Relaxed structures: Pnma K2SO4(100) on P63/mmc WSe2(0001)

1 cell of K2SO4(100) on 6 of WSe2(0001), with [010] along [1-100]; the film is strained by +0.7% and −0.2% in the plane and +0.2% along its normal. The learned potential PET-MAD placed the film on the substrate, for up to three pairs of terminations. DFT then relaxed up to 6 Å on each side of the interface, with the rest of the substrate held and the rest of the film rigid, and the same atoms of each slab alone.

The interface (20 K, 40 O, 10 S, 48 Se and 24 W atoms), relaxed in r2SCAN+rVV10:
142
Lattice="0 5.7146 0 -9.8979 0 0 0 0 57.6" pbc="T T F"
Se -8.242 0.946 6.63
Se -4.942 0.946 6.63
Se -1.643 0.946 6.63
Se -9.892 3.803 6.63
Se -6.592 3.803 6.63
Se -3.293 3.803 6.63
W -9.894 1.898 8.294
W -6.595 1.898 8.294
W -3.296 1.898 8.294
W -8.245 4.755 8.294
W -4.945 4.755 8.294
W -1.646 4.755 8.294
Se -8.245 0.945 9.954
Se -4.945 0.945 9.954
Se -1.646 0.945 9.954
Se -9.894 3.803 9.954
Se -6.595 3.803 9.954
Se -3.296 3.803 9.954
Se -6.599 1.905 13.27
Se -3.299 1.905 13.27
Se 0 1.905 13.27
Se -8.248 4.762 13.27
Se -4.949 4.762 13.27
Se -1.65 4.762 13.27
W -8.248 0.952 14.936
W -4.949 0.952 14.936
W -1.65 0.952 14.936
W -6.599 3.81 14.936
W -3.299 3.81 14.936
W 0 3.81 14.936
Se -6.599 1.905 16.603
Se -3.299 1.905 16.603
Se 0 1.905 16.603
Se -8.248 4.762 16.603
Se -4.949 4.762 16.603
Se -1.65 4.762 16.603
Se -8.248 0.952 19.812
Se -4.949 0.952 19.812
Se -1.65 0.952 19.812
Se -6.599 3.81 19.812
Se -3.299 3.81 19.812
Se 0 3.81 19.812
W -6.599 1.905 21.478
W -3.299 1.905 21.478
W 0 1.905 21.478
W -8.248 4.762 21.478
W -4.949 4.762 21.478
W -1.65 4.762 21.478
Se -8.248 0.952 23.144
Se -4.949 0.952 23.144
Se -1.65 0.952 23.144
Se -6.599 3.81 23.144
Se -3.299 3.81 23.144
Se 0 3.81 23.144
Se -6.612 1.933 26.434
Se -3.316 1.932 26.43
Se -0.007 1.93 26.427
Se -8.252 4.79 26.426
Se -4.967 4.79 26.43
Se -1.663 4.79 26.427
W -8.256 0.974 28.099
W -4.967 0.977 28.098
W -1.661 0.983 28.091
W -6.613 3.837 28.103
W -3.318 3.84 28.093
W -0.003 3.841 28.087
Se -0.001 1.942 29.747
Se -1.658 4.78 29.746
Se -6.614 1.93 29.772
Se -3.32 1.938 29.753
Se -8.26 4.79 29.773
Se -4.963 4.79 29.77
K -1.602 0.944 32.505
O -8.82 0.919 32.705
K -5.643 0.893 33.705
O -2.812 2.756 33.781
O -5.083 3.631 33.801
O -3.198 5.152 33.784
S -8.76 0.896 34.181
S -3.701 3.84 34.282
O -0.257 0.871 34.731
O -8.077 2.103 34.7
O -8.049 5.404 34.66
K -0.373 3.76 34.978
O -3.66 3.839 35.767
K -2.608 0.963 36.012
K -6.517 3.766 36.104
O -5.397 0.942 36.362
K -8.618 0.93 37.372
O -1.1 2.579 37.571
O -8.911 3.794 37.585
O -1.105 5.003 37.562
S -5.365 0.937 37.84
S -0.417 3.795 38.083
O -3.959 0.935 38.332
O -6.066 2.144 38.354
O -6.032 5.433 38.357
K -3.675 3.79 38.551
O -0.45 3.801 39.557
K -1.607 0.921 39.719
K -7.531 3.805 39.901
O -8.683 0.923 40.064
K -5.466 0.939 41.067
O -3.076 2.588 41.256
O -5.181 3.8 41.291
O -3.108 5.014 41.265
S -8.724 0.934 41.538
S -3.775 3.793 41.776
O -0.231 0.947 42.024
O -8.05 2.151 42.05
O -8.029 5.44 42.056
K -0.519 3.799 42.249
O -3.732 3.78 43.25
K -2.582 0.955 43.411
K -6.556 3.777 43.597
O -5.4 0.942 43.757
K -8.626 0.935 44.763
O -1.081 2.576 44.958
O -8.909 3.795 44.982
O -1.119 5.001 44.96
S -5.363 0.937 45.231
S -0.415 3.797 45.473
O -3.961 0.94 45.728
O -6.047 5.436 45.747
O -6.054 2.144 45.755
K -3.673 3.796 45.944
O -0.447 3.801 46.952
K -1.581 0.935 47.205
K -7.567 3.798 47.325
O -8.559 0.936 47.606
K -5.388 0.936 48.325
O -3.169 2.59 48.596
O -5.265 3.795 48.649
O -3.17 5.003 48.616
S -8.655 0.942 49.088
S -3.848 3.792 49.136
O -0.17 0.931 49.519
O -7.981 2.166 49.608
K -0.725 3.794 49.596
O -7.957 5.45 49.617
O -3.842 3.779 50.614
K -6.502 3.79 50.957

The strained slab of Pnma K2SO4(100) alone (20 K, 40 O and 10 S atoms), relaxed in r2SCAN+rVV10:
70
Lattice="0 5.7146 0 -9.8979 0 0 0 0 32" pbc="T T F"
K -1.597 0.947 6.716
O -8.822 0.9 7.065
O -2.713 2.919 7.923
K -5.76 0.887 8.048
O -3.333 5.264 8.037
O -5.056 3.563 8.132
S -8.827 0.888 8.538
S -3.669 3.892 8.522
O -0.346 0.86 9.023
O -8.166 2.098 9.082
O -8.127 5.405 9.061
K -0.421 3.756 9.352
O -3.526 3.854 10.002
K -2.636 0.987 10.32
K -6.519 3.757 10.429
O -5.399 0.944 10.708
K -8.63 0.928 11.727
O -1.109 2.583 11.919
O -8.915 3.792 11.933
O -1.107 5.007 11.911
S -5.366 0.938 12.188
S -0.42 3.797 12.43
O -3.96 0.937 12.679
O -6.067 2.145 12.701
O -6.033 5.434 12.704
K -3.676 3.791 12.898
O -0.451 3.802 13.904
K -1.608 0.922 14.066
K -7.532 3.807 14.248
O -8.684 0.924 14.411
K -5.467 0.94 15.414
O -3.077 2.589 15.602
O -5.182 3.801 15.638
O -3.109 5.015 15.611
S -8.725 0.936 15.884
S -3.776 3.795 16.122
O -0.232 0.948 16.371
O -8.051 2.152 16.396
O -8.03 5.441 16.403
K -0.52 3.8 16.595
O -3.733 3.782 17.596
K -2.583 0.956 17.758
K -6.557 3.779 17.944
O -5.401 0.943 18.104
K -8.627 0.936 19.11
O -1.082 2.577 19.305
O -8.91 3.797 19.328
O -1.12 5.003 19.306
S -5.364 0.938 19.578
S -0.416 3.798 19.82
O -3.962 0.942 20.075
O -6.055 2.146 20.102
O -6.048 5.438 20.094
K -3.674 3.797 20.29
O -0.449 3.803 21.299
K -1.582 0.936 21.551
K -7.568 3.8 21.671
O -8.56 0.938 21.953
K -5.389 0.938 22.672
O -3.17 2.591 22.942
O -5.266 3.796 22.995
O -3.171 5.004 22.962
S -8.656 0.943 23.435
S -3.849 3.793 23.483
O -0.171 0.932 23.866
K -0.726 3.796 23.942
O -7.982 2.167 23.955
O -7.957 5.451 23.964
O -3.844 3.781 24.96
K -6.503 3.792 25.304

The strained slab of Pnma K2SO4(100) alone (20 K, 40 O and 10 S atoms), relaxed in r2SCAN+rVV10:
70
Lattice="0 5.7146 0 -9.8979 0 0 0 0 32" pbc="T T F"
O -4.107 0.715 7.053
K -3.632 3.571 7.051
K -1.384 0.713 8.101
O -1.323 3.57 8.225
O -9.116 2.358 8.266
O -9.119 4.786 8.273
O -6.197 0.708 8.361
S -4.727 0.714 8.41
S -9.809 3.569 8.744
O -4.263 1.938 9.13
O -4.253 5.21 9.132
K -6.637 3.574 9.178
O -9.834 3.565 10.231
K -8.522 0.717 10.308
K -2.649 3.571 10.586
O -1.472 0.716 10.709
K -4.651 0.714 11.728
O -7.037 2.355 11.895
O -7.042 4.778 11.885
O -4.951 3.572 11.957
S -1.429 0.714 12.185
S -6.36 3.571 12.424
O -0.026 0.712 12.677
O -2.133 1.921 12.699
O -2.098 5.209 12.702
K -9.64 3.567 12.896
O -6.415 3.578 13.902
K -7.571 0.698 14.064
K -3.598 3.582 14.246
O -4.75 0.7 14.409
K -1.533 0.716 15.412
O -9.041 2.364 15.601
O -1.247 3.576 15.636
O -9.072 4.79 15.61
S -4.79 0.711 15.883
S -9.74 3.57 16.121
O -6.195 0.723 16.369
O -4.116 1.928 16.395
O -4.095 5.217 16.401
K -6.483 3.575 16.594
O -9.696 3.557 17.595
K -8.546 0.731 17.756
K -2.623 3.554 17.942
O -1.466 0.719 18.102
K -4.693 0.711 19.108
O -7.046 2.353 19.303
O -4.975 3.572 19.326
O -7.083 4.778 19.305
S -1.43 0.713 19.576
S -6.377 3.574 19.821
O -0.025 0.718 20.057
O -2.118 1.921 20.11
O -2.108 5.212 20.103
K -9.606 3.574 20.271
O -6.424 3.578 21.296
K -7.601 0.714 21.411
K -3.581 3.574 21.712
O -4.891 0.705 21.782
K -1.719 0.718 22.831
O -9.223 2.356 22.863
O -9.238 4.796 22.869
S -4.876 0.712 23.27
S -9.682 3.572 23.598
O -4.189 1.929 23.744
O -1.252 3.564 23.686
O -6.29 0.712 23.78
O -4.187 5.217 23.758
K -6.347 3.572 23.903
K -8.617 0.716 24.945
O -9.026 3.572 24.941
